Relaxed structures from a DFT study of N at the coincidence interface of Mo(110) with N-terminated WC-type TaN(0001)

They can include metastable forms and reference structures, such as a clean host or a free molecule. Learned potentials proposed many of the starting structures, and made any amorphous part.

A periodic cell (Mo89N57Ta42), relaxed in r2SCAN with the first 43 atoms held:
188
Lattice="0 7.7175 0 -13.6428 0 0 0.6107 1.8029 22.695" pbc="T T T"
Ta -2.503 2.002 19.205
Ta -5.38 2.527 19.199
Ta -0.578 4.255 19.222
Ta -3.467 4.739 19.202
Ta -6.343 5.292 19.223
Ta -1.54 6.986 19.209
Ta -4.421 7.488 19.194
Ta -7.311 8.058 19.226
Ta 0.396 9.234 19.241
Ta -8.296 3.112 19.259
Ta -11.268 3.704 19.316
Ta -9.288 5.874 19.284
Ta -12.262 6.477 19.276
Ta -10.272 8.638 19.3
N -6.949 1.996 20.497
N -7.91 4.771 20.52
N -5.987 6.945 20.514
N -8.869 7.511 20.513
N -9.873 2.564 20.58
N -13.005 3.226 20.629
N -2.207 3.646 20.614
N -5.044 4.138 20.58
N -0.305 5.943 20.621
N -3.147 6.373 20.606
N -12.034 8.201 20.637
N -1.248 8.647 20.626
N -4.09 9.1 20.596
N -10.993 5.407 20.696
Mo -2.553 1.939 22.058
Mo -5.4 2.187 22.071
Mo -0.736 4.326 22.074
Mo -3.5 4.634 22.053
Mo -12.505 6.724 22.143
Mo -1.613 6.983 22.061
Mo -4.436 7.294 22.051
Mo 0.211 9.377 22.099
Mo -10.798 1.793 22.237
Mo -8.129 2.03 22.219
Mo -9.119 4.539 22.16
Mo -6.352 4.677 22.176
Mo -9.86 7.12 22.222
Mo -7.203 7.239 22.205
Mo -11.783 4.179 22.285
Mo -2.368 1.371 1.622
Mo -7.849 1.457 1.625
Mo -5.087 1.452 1.611
Mo -6.006 4.031 1.607
Mo -3.269 3.981 1.605
Mo -1.451 6.473 1.637
Mo -6.914 6.605 1.629
Mo -4.181 6.578 1.6
Mo -11.49 3.897 1.74
Mo -0.552 3.875 1.676
Mo -8.777 4.001 1.656
Mo -12.409 6.438 1.729
Mo -9.673 6.549 1.735
Mo -13.315 1.282 1.75
Mo -10.584 1.362 1.76
Mo -9.649 2.637 3.932
Mo -6.924 2.677 3.876
Mo -4.203 2.682 3.856
Mo -1.488 2.67 3.897
Mo -13.306 5.218 3.929
Mo -10.559 5.207 3.948
Mo -7.827 5.232 3.899
Mo -2.391 5.244 3.873
Mo -5.107 5.261 3.865
Mo -8.735 7.786 3.928
Mo -6.016 7.833 3.86
Mo -3.295 7.817 3.866
Mo -0.574 7.798 3.916
Mo -12.399 2.64 3.958
Mo -11.478 7.78 3.961
Mo -7.839 1.29 6.106
Mo -5.113 1.326 6.072
Mo -2.373 1.354 6.085
Mo -8.74 3.871 6.134
Mo -6.018 3.881 6.088
Mo -3.292 3.931 6.092
Mo -0.57 3.946 6.133
Mo -6.914 6.445 6.124
Mo -9.659 6.464 6.141
Mo -4.209 6.476 6.086
Mo -1.473 6.514 6.111
Mo -10.577 1.325 6.155
Mo -13.304 1.366 6.151
Mo -11.485 3.918 6.159
Mo -12.398 6.5 6.161
Mo -4.104 2.563 8.282
Mo -7.882 5.083 8.342
Mo -2.368 5.293 8.324
Mo -3.263 7.808 8.292
Mo -6.912 2.406 8.351
Mo -9.657 2.523 8.352
Mo -12.362 2.643 8.41
Mo -1.442 2.732 8.361
Mo -5.117 4.995 8.399
Mo -10.545 5.13 8.393
Mo -13.278 5.262 8.406
Mo -6.004 7.611 8.355
Mo -11.437 7.735 8.405
Mo -8.742 7.653 8.351
Mo -0.54 7.865 8.395
N -6.704 3.933 9.681
Mo -10.3 1.043 10.648
Mo -13.173 1.424 10.631
Mo -2.424 1.873 10.625
Mo -5.291 2.612 10.602
Mo -8.48 3.285 10.604
Mo -11.266 3.743 10.643
Mo -0.522 4.105 10.619
Mo -3.385 4.715 10.644
Mo -6.412 5.71 10.628
Mo -9.343 6.073 10.639
Mo -12.231 6.444 10.636
Mo -1.479 6.829 10.619
Mo -4.375 7.531 10.643
Mo -7.392 8.276 10.664
N -4.116 1.488 12.034
N -2.146 3.626 12.025
N -3.135 6.409 12.027
N -1.167 8.594 12.042
N -7.083 2.117 12.101
N -9.983 2.665 12.072
N -12.873 3.124 12.063
N -5.099 4.288 12.05
N -8.055 4.919 12.067
N -10.942 5.398 12.071
N -0.199 5.855 12.053
N -6.096 7.125 12.111
N -9.007 7.653 12.066
N -11.904 8.117 12.072
Ta -2.488 2.009 13.449
Ta -5.43 2.618 13.44
Ta -3.471 4.777 13.446
Ta -6.405 5.386 13.448
Ta -13.209 1.479 13.472
Ta -8.357 3.199 13.465
Ta -11.273 3.718 13.488
Ta -0.542 4.222 13.461
Ta -9.33 5.947 13.48
Ta -12.241 6.456 13.479
Ta -1.517 6.97 13.454
Ta -4.444 7.561 13.457
Ta -7.386 8.162 13.484
Ta -10.301 8.694 13.488
N -4.117 1.484 14.887
N -7.049 2.067 14.912
N -9.971 2.614 14.935
N -12.883 3.139 14.921
N -2.164 3.675 14.89
N -5.096 4.247 14.886
N -8.023 4.821 14.916
N -10.942 5.36 14.937
N -0.214 5.887 14.909
N -3.14 6.434 14.888
N -6.071 7.014 14.904
N -9.002 7.577 14.933
N -11.912 8.108 14.93
N -1.187 8.638 14.898
Ta -2.49 2.021 16.327
Ta -5.415 2.577 16.325
Ta -0.541 4.236 16.346
Ta -3.465 4.775 16.323
Ta -6.392 5.338 16.337
Ta -1.515 6.985 16.334
Ta -4.439 7.533 16.323
Ta 0.433 1.486 16.361
Ta -8.343 3.144 16.365
Ta -11.264 3.698 16.392
Ta -9.318 5.901 16.38
Ta -12.237 6.451 16.377
Ta -7.368 8.1 16.354
Ta -10.292 8.66 16.388
N -4.104 1.452 17.748
N -7.027 2.019 17.768
N -9.964 2.586 17.828
N -12.889 3.152 17.807
N -2.167 3.669 17.762
N -5.077 4.209 17.754
N -8.007 4.781 17.788
N -10.944 5.346 17.839
N -0.221 5.898 17.788
N -3.134 6.415 17.752
N -6.048 6.967 17.758
N -8.988 7.539 17.805
N -11.918 8.111 17.819
N -1.194 8.642 17.772

A periodic cell (Mo89N57Ta42), relaxed in r2SCAN with the first 43 atoms held:
188
Lattice="0 7.7175 0 -13.6428 0 0 0.6107 1.8029 22.695" pbc="T T T"
Ta -2.503 2.002 19.205
Ta -5.38 2.527 19.199
Ta -0.578 4.255 19.222
Ta -3.467 4.739 19.202
Ta -6.343 5.292 19.223
Ta -1.54 6.986 19.209
Ta -4.421 7.488 19.194
Ta -7.311 8.058 19.226
Ta 0.396 9.234 19.241
Ta -8.296 3.112 19.259
Ta -11.268 3.704 19.316
Ta -9.288 5.874 19.284
Ta -12.262 6.477 19.276
Ta -10.272 8.638 19.3
N -6.949 1.996 20.497
N -7.91 4.771 20.52
N -5.987 6.945 20.514
N -8.869 7.511 20.513
N -9.873 2.564 20.58
N -13.005 3.226 20.629
N -2.207 3.646 20.614
N -5.044 4.138 20.58
N -0.305 5.943 20.621
N -3.147 6.373 20.606
N -12.034 8.201 20.637
N -1.248 8.647 20.626
N -4.09 9.1 20.596
N -10.993 5.407 20.696
Mo -2.553 1.939 22.058
Mo -5.4 2.187 22.071
Mo -0.736 4.326 22.074
Mo -3.5 4.634 22.053
Mo -12.505 6.724 22.143
Mo -1.613 6.983 22.061
Mo -4.436 7.294 22.051
Mo 0.211 9.377 22.099
Mo -10.798 1.793 22.237
Mo -8.129 2.03 22.219
Mo -9.119 4.539 22.16
Mo -6.352 4.677 22.176
Mo -9.86 7.12 22.222
Mo -7.203 7.239 22.205
Mo -11.783 4.179 22.285
Mo -2.37 1.412 1.623
Mo -7.854 1.496 1.618
Mo -5.088 1.493 1.601
Mo -3.266 4.019 1.602
Mo -6.006 4.069 1.596
Mo -1.45 6.513 1.634
Mo -6.913 6.646 1.619
Mo -4.179 6.62 1.59
Mo -11.49 3.937 1.742
Mo -0.548 3.915 1.67
Mo -8.779 4.039 1.651
Mo -12.408 6.476 1.727
Mo -9.675 6.589 1.731
Mo -13.314 1.323 1.752
Mo -10.584 1.404 1.756
Mo -4.2 2.776 3.847
Mo -5.107 5.353 3.843
Mo -6.022 7.931 3.842
Mo -9.646 2.713 3.929
Mo -1.48 2.746 3.899
Mo -6.926 2.767 3.866
Mo -13.305 5.287 3.933
Mo -10.559 5.282 3.941
Mo -7.829 5.32 3.883
Mo -2.379 5.323 3.862
Mo -8.735 7.875 3.912
Mo -3.288 7.907 3.857
Mo -0.566 7.87 3.914
Mo -12.395 2.71 3.957
Mo -11.477 7.849 3.96
Mo -4.186 6.648 6.025
Mo -10.566 1.43 6.145
Mo -7.826 1.453 6.119
Mo -5.1 1.481 6.069
Mo -2.364 1.477 6.077
Mo -8.735 4.014 6.124
Mo -6.016 4.046 6.058
Mo -0.565 4.041 6.139
Mo -3.283 4.06 6.079
Mo -9.652 6.579 6.134
Mo -6.93 6.609 6.077
Mo -1.466 6.623 6.114
Mo -13.305 1.46 6.161
Mo -11.483 4.009 6.155
Mo -12.394 6.589 6.159
Mo -4.144 2.771 8.229
Mo -5.076 5.456 8.173
Mo -9.662 2.641 8.343
Mo -6.965 2.678 8.349
Mo -7.882 5.238 8.336
Mo -2.351 5.429 8.336
Mo -8.761 7.793 8.333
Mo -6.022 7.896 8.323
Mo -3.271 7.974 8.3
Mo -12.36 2.702 8.404
Mo -1.479 2.828 8.387
Mo -10.555 5.218 8.369
Mo -13.278 5.319 8.412
Mo -11.453 7.814 8.391
Mo -0.547 7.939 8.401
N -5.103 4.014 9.588
Mo -10.274 1.017 10.643
Mo -13.169 1.427 10.629
Mo -2.443 1.745 10.608
Mo -8.37 3.228 10.65
Mo -11.246 3.747 10.639
Mo -0.504 4.097 10.613
Mo -3.45 4.57 10.631
Mo -9.306 5.998 10.644
Mo -12.208 6.449 10.637
Mo -1.456 6.814 10.604
Mo -4.351 7.454 10.622
Mo -5.426 2.446 10.731
Mo -6.359 5.271 10.676
Mo -7.345 8.145 10.651
N -4.114 1.377 12.049
N -2.146 3.588 12.03
N -3.12 6.319 12.007
N -6.1 6.958 12.045
N -1.158 8.561 12.046
N -7.067 2.03 12.081
N -9.962 2.626 12.074
N -12.861 3.108 12.058
N -5.121 4.167 12.145
N -8.029 4.84 12.058
N -10.922 5.371 12.067
N -0.186 5.832 12.055
N -9.002 7.591 12.075
N -11.888 8.101 12.066
Ta -2.483 1.963 13.445
Ta -1.509 6.929 13.447
Ta -4.443 7.474 13.449
Ta -13.201 1.45 13.467
Ta -5.422 2.527 13.495
Ta -8.348 3.137 13.482
Ta -11.259 3.686 13.482
Ta -0.534 4.19 13.455
Ta -3.463 4.715 13.455
Ta -6.4 5.312 13.479
Ta -9.32 5.9 13.484
Ta -12.232 6.427 13.475
Ta -7.375 8.08 13.477
Ta -10.288 8.653 13.485
N -4.106 1.427 14.895
N -7.048 2.008 14.923
N -9.966 2.579 14.937
N -12.876 3.114 14.918
N -2.157 3.637 14.891
N -5.088 4.196 14.91
N -8.02 4.774 14.929
N -10.937 5.331 14.935
N -0.207 5.859 14.905
N -3.133 6.39 14.886
N -6.064 6.961 14.907
N -8.994 7.536 14.933
N -11.906 8.082 14.928
N -1.182 8.606 14.893
Ta -2.484 1.993 16.327
Ta -5.411 2.542 16.341
Ta -0.537 4.214 16.344
Ta -3.459 4.745 16.328
Ta -6.388 5.305 16.349
Ta -1.51 6.962 16.332
Ta -4.434 7.5 16.325
Ta 0.437 1.465 16.358
Ta -8.341 3.114 16.372
Ta -11.261 3.676 16.39
Ta -9.315 5.875 16.383
Ta -12.233 6.43 16.375
Ta -7.364 8.067 16.356
Ta -10.289 8.636 16.387
N -4.1 1.434 17.751
N -7.027 2 17.771
N -9.963 2.572 17.828
N -12.887 3.141 17.806
N -2.163 3.655 17.762
N -5.074 4.193 17.76
N -8.006 4.765 17.791
N -10.943 5.334 17.838
N -0.219 5.887 17.787
N -3.131 6.4 17.752
N -6.046 6.951 17.759
N -8.987 7.523 17.804
N -11.916 8.099 17.818
N -1.191 8.63 17.771

A periodic cell (Mo88N57Ta42), relaxed in r2SCAN with the first 43 atoms held:
187
Lattice="0 7.7175 0 -13.6428 0 0 0.6107 1.8029 22.695" pbc="T T T"
Ta -2.503 2.002 19.205
Ta -5.38 2.527 19.199
Ta -0.578 4.255 19.222
Ta -3.467 4.739 19.202
Ta -6.343 5.292 19.223
Ta -1.54 6.986 19.209
Ta -4.421 7.488 19.194
Ta -7.311 8.058 19.226
Ta 0.396 9.234 19.241
Ta -8.296 3.112 19.259
Ta -11.268 3.704 19.316
Ta -9.288 5.874 19.284
Ta -12.262 6.477 19.276
Ta -10.272 8.638 19.3
N -6.949 1.996 20.497
N -7.91 4.771 20.52
N -5.987 6.945 20.514
N -8.869 7.511 20.513
N -9.873 2.564 20.58
N -13.005 3.226 20.629
N -2.207 3.646 20.614
N -5.044 4.138 20.58
N -0.305 5.943 20.621
N -3.147 6.373 20.606
N -12.034 8.201 20.637
N -1.248 8.647 20.626
N -4.09 9.1 20.596
N -10.993 5.407 20.696
Mo -2.553 1.939 22.058
Mo -5.4 2.187 22.071
Mo -0.736 4.326 22.074
Mo -3.5 4.634 22.053
Mo -12.505 6.724 22.143
Mo -1.613 6.983 22.061
Mo -4.436 7.294 22.051
Mo 0.211 9.377 22.099
Mo -10.798 1.793 22.237
Mo -8.129 2.03 22.219
Mo -9.119 4.539 22.16
Mo -6.352 4.677 22.176
Mo -9.86 7.12 22.222
Mo -7.203 7.239 22.205
Mo -11.783 4.179 22.285
Mo -2.377 1.398 1.634
Mo -7.854 1.48 1.631
Mo -5.096 1.478 1.614
Mo -3.279 4.008 1.612
Mo -6.01 4.056 1.613
Mo -1.461 6.503 1.642
Mo -6.919 6.631 1.631
Mo -4.189 6.607 1.606
Mo -11.492 3.925 1.75
Mo -0.559 3.904 1.68
Mo -8.781 4.024 1.661
Mo -12.415 6.465 1.732
Mo -9.675 6.576 1.743
Mo -13.317 1.309 1.757
Mo -10.586 1.39 1.765
Mo -9.647 2.688 3.943
Mo -6.93 2.736 3.883
Mo -4.215 2.742 3.869
Mo -1.493 2.722 3.906
Mo -13.315 5.268 3.938
Mo -10.567 5.262 3.948
Mo -7.833 5.292 3.908
Mo -5.118 5.322 3.879
Mo -2.402 5.3 3.891
Mo -8.736 7.849 3.945
Mo -6.025 7.895 3.878
Mo -3.301 7.877 3.875
Mo -0.582 7.85 3.926
Mo -12.405 2.691 3.966
Mo -11.478 7.826 3.976
Mo -5.121 1.405 6.096
Mo -2.387 1.442 6.101
Mo -8.762 3.952 6.127
Mo -6.031 3.978 6.098
Mo -3.293 4.003 6.102
Mo -4.225 6.585 6.113
Mo -1.483 6.588 6.128
Mo -13.316 1.437 6.166
Mo -10.58 1.409 6.16
Mo -7.826 1.389 6.158
Mo -11.493 3.993 6.159
Mo -0.583 4.016 6.152
Mo -9.634 6.54 6.183
Mo -12.402 6.568 6.17
Mo -6.921 6.557 6.152
Mo -6.905 2.665 8.332
Mo -4.192 2.701 8.298
Mo -5.047 5.228 8.32
Mo -3.269 7.939 8.303
Mo -9.649 2.624 8.38
Mo -12.364 2.697 8.409
Mo -1.47 2.81 8.396
Mo -10.566 5.203 8.395
Mo -7.839 5.158 8.356
Mo -13.281 5.309 8.419
Mo -2.374 5.386 8.369
Mo -11.477 7.808 8.397
Mo -8.824 7.808 8.429
Mo -0.554 7.927 8.406
Mo -6.088 7.688 8.543
N -7.606 6.747 9.717
Mo -13.164 1.419 10.642
Mo -2.421 1.818 10.618
Mo -5.362 2.604 10.633
Mo -8.284 3.25 10.644
Mo -0.485 4.11 10.624
Mo -3.422 4.56 10.643
Mo -6.284 5.446 10.64
Mo -9.355 6.047 10.641
Mo -1.459 6.807 10.614
Mo -4.302 7.44 10.637
Mo -10.353 1.062 10.655
Mo -11.249 3.769 10.651
Mo -12.211 6.446 10.656
N -4.11 1.413 12.002
N -2.131 3.586 12.033
N -3.099 6.338 12.037
N -1.155 8.563 12.049
N -7.053 2.145 12.062
N -9.963 2.644 12.06
N -12.862 3.108 12.073
N -5.084 4.232 12.051
N -8.033 4.842 12.085
N -10.934 5.379 12.074
N -0.188 5.831 12.059
N -6.004 6.951 12.115
N -9.094 7.593 12.116
N -11.914 8.098 12.087
Ta -7.368 8.112 13.329
Ta -2.484 1.972 13.448
Ta -5.426 2.566 13.438
Ta -4.432 7.497 13.444
Ta -13.207 1.456 13.479
Ta -8.331 3.161 13.462
Ta -11.259 3.694 13.487
Ta -0.529 4.194 13.467
Ta -3.45 4.729 13.455
Ta -6.378 5.346 13.459
Ta -9.323 5.925 13.476
Ta -12.238 6.431 13.49
Ta -1.505 6.938 13.458
Ta -10.298 8.663 13.486
N -4.107 1.447 14.886
N -7.04 2.018 14.879
N -9.964 2.591 14.939
N -12.874 3.12 14.926
N -2.153 3.644 14.894
N -5.083 4.21 14.892
N -8.015 4.792 14.921
N -10.935 5.339 14.94
N -0.208 5.864 14.916
N -3.129 6.402 14.891
N -6.061 6.983 14.885
N -8.99 7.552 14.915
N -11.908 8.088 14.937
N -1.182 8.614 14.902
Ta -2.486 2 16.327
Ta -5.412 2.552 16.318
Ta -0.535 4.219 16.35
Ta -3.46 4.753 16.326
Ta -6.386 5.317 16.335
Ta -1.511 6.968 16.337
Ta -4.436 7.511 16.317
Ta -7.361 8.078 16.317
Ta 0.439 1.47 16.364
Ta -8.335 3.122 16.358
Ta -11.256 3.682 16.392
Ta -9.308 5.884 16.374
Ta -12.231 6.436 16.381
Ta -10.283 8.643 16.383
N -4.102 1.44 17.749
N -7.025 2.001 17.761
N -9.959 2.576 17.828
N -12.885 3.144 17.809
N -2.164 3.658 17.764
N -5.076 4.196 17.756
N -8.004 4.769 17.788
N -10.94 5.337 17.84
N -0.218 5.89 17.79
N -3.133 6.404 17.753
N -6.049 6.959 17.753
N -8.98 7.529 17.799
N -11.914 8.103 17.821
N -1.192 8.633 17.774

A slab (Mo89N57Ta42), relaxed in r2SCAN with the first 43 atoms held:
188
Lattice="0 7.7175 0 -13.6428 0 0 0 0 34.03" pbc="T T F"
Ta -7.311 0.34 13.397
Ta -13.247 1.516 13.412
Ta -2.503 2.002 13.376
Ta -5.38 2.527 13.371
Ta -8.296 3.112 13.43
Ta -0.578 4.255 13.393
Ta -3.467 4.739 13.373
Ta -6.343 5.292 13.394
Ta -12.262 6.477 13.447
Ta -1.54 6.986 13.381
Ta -4.421 7.488 13.366
Ta -10.272 0.92 13.471
Ta -11.268 3.704 13.487
Ta -9.288 5.874 13.455
N -6.949 1.996 14.668
N -7.91 4.771 14.691
N -5.987 6.945 14.685
N -8.869 7.511 14.684
N -12.034 0.483 14.808
N -1.248 0.929 14.797
N -4.09 1.382 14.767
N -9.873 2.564 14.752
N -13.005 3.226 14.801
N -2.207 3.646 14.785
N -5.044 4.138 14.751
N -0.305 5.943 14.792
N -3.147 6.373 14.777
N -10.993 5.407 14.867
Mo -2.553 1.939 16.229
Mo -5.4 2.187 16.242
Mo -0.736 4.326 16.245
Mo -3.5 4.634 16.224
Mo -1.613 6.983 16.233
Mo -4.436 7.294 16.222
Mo -13.432 1.659 16.27
Mo -9.119 4.539 16.331
Mo -6.352 4.677 16.347
Mo -12.505 6.724 16.314
Mo -10.798 1.793 16.408
Mo -8.129 2.03 16.39
Mo -9.86 7.12 16.394
Mo -7.203 7.239 16.376
Mo -11.783 4.179 16.456
N -1.131 0.95 6.517
N -4.055 1.507 6.498
N -6.982 2.056 6.526
N -12.826 3.148 6.547
N -2.105 3.709 6.507
N -5.031 4.264 6.503
N -7.957 4.81 6.543
N -0.157 5.908 6.531
N -3.08 6.466 6.5
N -6.007 7.019 6.512
N -11.853 0.388 6.557
N -9.905 2.596 6.564
N -10.879 5.349 6.565
N -8.931 7.561 6.555
Ta -2.457 2.037 7.53
Ta -5.387 2.59 7.528
Ta -3.433 4.795 7.524
Ta -6.365 5.345 7.542
Ta -1.482 6.996 7.541
Ta -4.41 7.552 7.521
Ta -7.344 0.38 7.557
Ta -10.271 0.921 7.597
Ta -13.181 1.476 7.572
Ta -8.321 3.133 7.576
Ta -11.241 3.676 7.6
Ta -0.509 4.236 7.557
Ta -9.297 5.885 7.591
Ta -12.211 6.433 7.588
N -1.173 0.915 9.124
N -4.11 1.458 9.104
N -7.05 2.009 9.132
N -2.151 3.668 9.113
N -5.091 4.213 9.109
N -8.026 4.767 9.15
N -0.197 5.879 9.139
N -3.129 6.421 9.106
N -6.071 6.968 9.118
N -11.9 0.367 9.166
N -9.968 2.568 9.173
N -12.867 3.125 9.156
N -10.934 5.325 9.175
N -8.999 7.526 9.162
Ta -7.361 0.352 10.521
Ta -13.203 1.473 10.536
Ta -2.483 2.011 10.494
Ta -5.409 2.554 10.493
Ta -8.336 3.112 10.542
Ta -0.533 4.226 10.519
Ta -3.458 4.762 10.489
Ta -6.385 5.311 10.509
Ta -1.508 6.977 10.504
Ta -4.433 7.515 10.487
Ta -10.284 0.916 10.566
Ta -11.256 3.676 10.572
Ta -9.31 5.872 10.559
Ta -12.229 6.434 10.555
N -4.101 1.441 11.929
N -2.164 3.663 11.944
N -5.073 4.197 11.937
N -3.132 6.407 11.933
N -6.044 6.954 11.939
N -11.914 0.385 12.007
N -1.191 0.92 11.956
N -7.022 2.002 11.95
N -9.959 2.572 12.016
N -12.885 3.145 11.994
N -8.001 4.765 11.974
N -10.94 5.336 12.027
N -0.218 5.894 11.973
N -8.982 7.523 11.99
Mo -0.85 0.584 18.499
Mo -6.306 0.71 18.497
Mo -3.576 0.686 18.476
Mo -1.769 3.198 18.493
Mo -7.241 3.279 18.495
Mo -4.483 3.278 18.485
Mo -13.589 5.701 18.542
Mo -8.164 5.825 18.526
Mo -2.667 5.806 18.476
Mo -5.4 5.854 18.48
Mo -11.803 0.548 18.591
Mo -9.061 0.656 18.603
Mo -12.711 3.111 18.617
Mo -9.973 3.191 18.624
Mo -10.879 5.725 18.61
Mo -2.695 1.942 20.737
Mo -5.417 1.978 20.739
Mo -3.608 4.534 20.736
Mo -4.504 7.113 20.734
Mo -1.791 7.078 20.742
Mo -13.616 1.92 20.769
Mo -10.866 1.911 20.812
Mo -8.124 1.942 20.791
Mo -11.793 4.483 20.808
Mo -9.033 4.496 20.791
Mo -6.32 4.544 20.759
Mo -0.892 4.504 20.761
Mo -12.707 7.058 20.779
Mo -9.951 7.061 20.795
Mo -7.221 7.097 20.772
Mo -11.793 0.631 22.999
Mo -6.322 0.648 22.996
Mo -3.616 0.643 22.962
Mo -0.892 0.634 22.983
Mo -9.042 0.652 23.012
Mo -12.71 3.207 22.993
Mo -9.962 3.213 23.012
Mo -7.23 3.223 23.013
Mo -4.514 3.217 22.973
Mo -1.8 3.214 22.974
Mo -13.618 5.777 22.982
Mo -10.872 5.782 23.001
Mo -8.139 5.791 23.016
Mo -5.43 5.783 23.001
Mo -2.706 5.791 22.979
Mo -13.61 1.92 25.223
Mo -10.88 1.929 25.231
Mo -8.141 1.929 25.243
Mo -5.437 1.949 25.222
Mo -2.695 1.907 25.206
Mo -11.787 4.499 25.213
Mo -3.598 4.5 25.224
Mo -0.877 4.496 25.236
Mo -12.706 7.061 25.223
Mo -9.971 7.079 25.23
Mo -7.241 7.091 25.224
Mo -4.508 7.081 25.241
Mo -1.773 7.066 25.197
Mo -9.03 4.492 25.252
Mo -6.331 4.492 25.283
Mo -11.816 0.6 27.35
Mo -9.073 0.589 27.311
Mo -3.606 0.635 27.328
Mo -6.28 0.72 27.346
Mo -1.735 3.131 27.327
Mo -10.054 3.224 27.335
Mo -8.215 5.859 27.349
Mo -0.879 0.609 27.351
Mo -12.644 3.174 27.374
Mo -4.352 3.26 27.414
Mo -13.605 5.736 27.356
Mo -2.726 5.748 27.432
Mo -10.887 5.763 27.356
Mo -5.56 5.946 27.386
N -4.223 4.909 28.453
